Relaxed surfaces of SiFe3 (Pm-3m)

Miller indices refer to the conventional cell with roughly a = 3.6 Å. A slab's termination, or an adsorbate's site, needn't be the most stable one. Unless it was free, the lattice is the bulk crystal's, which may come from another functional.

A (111) slab (15 Fe and 5 Si atoms, net moment 37.1 μB), relaxed in r2SCAN:
20
Lattice="5.0865 0 0 2.5432 4.405 0 0 0 22.4462" pbc="T T F"
Si 0 0 6.963
Fe 2.543 0.002 7.13
Fe 1.273 2.201 7.13
Fe 3.813 2.201 7.13
Fe 1.269 0.733 9.153
Fe 3.817 0.733 9.153
Fe 2.543 2.939 9.153
Si 5.086 2.937 9.158
Si 2.543 1.468 11.223
Fe 5.086 1.468 11.223
Fe 3.815 3.671 11.223
Fe 6.358 3.671 11.223
Si 0 0 13.288
Fe 3.817 2.204 13.294
Fe 6.356 2.204 13.294
Fe 5.086 4.402 13.294
Fe 1.273 0.735 15.316
Fe 3.813 0.735 15.316
Fe 2.543 2.935 15.316
Si 5.086 2.937 15.484

A (100) slab (9 Fe and 3 Si atoms, net moment 23.8 μB), relaxed in r2SCAN with the first 4 atoms held:
12
Lattice="3.5967 0 0 0 3.5967 0 0 0 23.1317" pbc="T T F"
Fe 1.798 0 10.667
Fe 0 1.798 10.667
Si 0 0 12.465
Fe 1.798 1.798 12.465
Fe 1.798 0 7.097
Fe 0 1.798 7.097
Si 0 0 8.853
Fe 1.798 1.798 8.901
Fe 1.798 0 14.266
Fe 0 1.798 14.266
Si 0 0 16.047
Fe 1.798 1.798 16.09

A (221) slab (54 Fe and 18 Si atoms, net moment 137 μB), relaxed in r2SCAN:
72
Lattice="5.0865 0 0 0 15.2595 0 0 0 24.9301" pbc="T T F"
Fe 1.29 1.18 7.231
Fe 3.796 1.18 7.231
Si 2.543 14.303 7.582
Si 0 6.673 7.724
Fe 2.543 6.795 7.741
Fe 0 14.381 7.767
Fe 1.261 4.656 8.328
Fe 3.825 4.656 8.328
Fe 1.285 12.293 8.355
Fe 3.802 12.293 8.355
Si 2.543 2.59 8.799
Si 0 10.193 8.758
Fe 0 2.544 8.882
Fe 2.543 10.155 8.872
Fe 1.25 8.078 9.373
Fe 3.837 8.078 9.373
Fe 1.281 0.416 9.517
Fe 3.805 0.416 9.517
Fe 0 5.95 10.114
Si 2.543 5.967 10.076
Si 0 13.561 10.107
Fe 2.543 13.568 10.103
Fe 1.274 3.817 10.671
Fe 3.812 3.817 10.671
Fe 1.274 11.426 10.665
Fe 3.813 11.426 10.665
Fe 0 9.296 11.217
Si 2.543 9.293 11.222
Si 0 1.7 11.286
Fe 2.543 1.714 11.275
Fe 1.273 7.209 11.858
Fe 3.813 7.209 11.858
Fe 1.273 14.848 11.906
Fe 3.814 14.848 11.906
Si 0 5.086 12.465
Fe 2.543 5.086 12.465
Fe 0 12.716 12.465
Si 2.543 12.716 12.465
Fe 1.273 10.584 13.024
Fe 3.814 10.584 13.024
Fe 1.273 2.964 13.072
Fe 3.813 2.964 13.072
Si 0 8.473 13.645
Fe 0 0.877 13.713
Si 2.543 0.88 13.708
Fe 2.543 8.459 13.656
Fe 1.274 6.356 14.26
Fe 3.812 6.356 14.26
Fe 1.274 14.007 14.265
Fe 3.813 14.007 14.265
Fe 0 4.223 14.816
Si 0 11.871 14.823
Fe 2.543 11.864 14.827
Si 2.543 4.206 14.854
Fe 1.281 9.757 15.413
Fe 3.805 9.757 15.413
Fe 1.25 2.095 15.557
Fe 3.837 2.095 15.557
Fe 0 7.629 16.048
Fe 2.543 0.018 16.058
Si 2.543 7.583 16.131
Si 0 15.239 16.172
Fe 1.261 5.517 16.602
Fe 3.825 5.517 16.602
Fe 1.285 13.139 16.575
Fe 3.802 13.139 16.575
Fe 2.543 3.378 17.189
Si 0 3.5 17.206
Fe 0 11.052 17.163
Si 2.543 11.129 17.348
Fe 1.29 8.993 17.699
Fe 3.796 8.993 17.699

A (211) slab (42 Fe and 14 Si atoms, net moment 105.9 μB), relaxed in r2SCAN:
56
Lattice="5.0865 0 0 0 12.4593 0 0 0 24.4184" pbc="T T F"
Si 0 0.307 7.114
Fe 2.543 0.07 7.274
Fe 1.278 2.201 7.928
Fe 3.809 2.201 7.928
Fe 1.245 8.424 8.013
Fe 3.841 8.424 8.013
Si 2.543 4.264 8.427
Fe 0 10.609 8.367
Si 2.543 10.438 8.485
Fe 0 4.235 8.564
Fe 1.273 0.053 9.323
Fe 3.813 0.053 9.323
Fe 1.284 6.248 9.265
Fe 3.802 6.248 9.265
Si 0 2.108 10.033
Fe 2.543 2.122 10.045
Fe 2.543 8.312 10.047
Si 0 8.263 10.068
Fe 1.271 4.184 10.721
Fe 3.815 4.184 10.721
Fe 1.258 10.388 10.671
Fe 3.828 10.388 10.671
Fe 0 0.001 11.511
Si 2.543 0.003 11.49
Fe 0 6.224 11.528
Si 2.543 6.232 11.498
Fe 1.272 2.077 12.209
Fe 3.815 2.077 12.209
Fe 1.272 8.306 12.209
Fe 3.815 8.306 12.209
Si 0 4.15 12.928
Fe 2.543 4.153 12.907
Si 0 10.38 12.921
Fe 2.543 10.388 12.89
Fe 1.285 6.224 13.748
Fe 3.801 6.224 13.748
Fe 1.272 12.429 13.698
Fe 3.815 12.429 13.698
Fe 0 2.031 14.373
Si 2.543 2.046 14.386
Fe 0 8.3 14.371
Si 2.543 8.349 14.351
Fe 1.27 4.1 15.095
Fe 3.817 4.1 15.095
Fe 1.259 10.364 15.154
Fe 3.827 10.364 15.154
Si 0 6.175 15.933
Fe 2.543 12.378 15.854
Si 0 12.348 15.991
Fe 2.543 6.003 16.052
Fe 1.298 8.188 16.405
Fe 3.789 8.188 16.405
Fe 1.266 1.952 16.49
Fe 3.821 1.952 16.49
Fe 0 4.083 17.144
Si 2.543 3.847 17.304
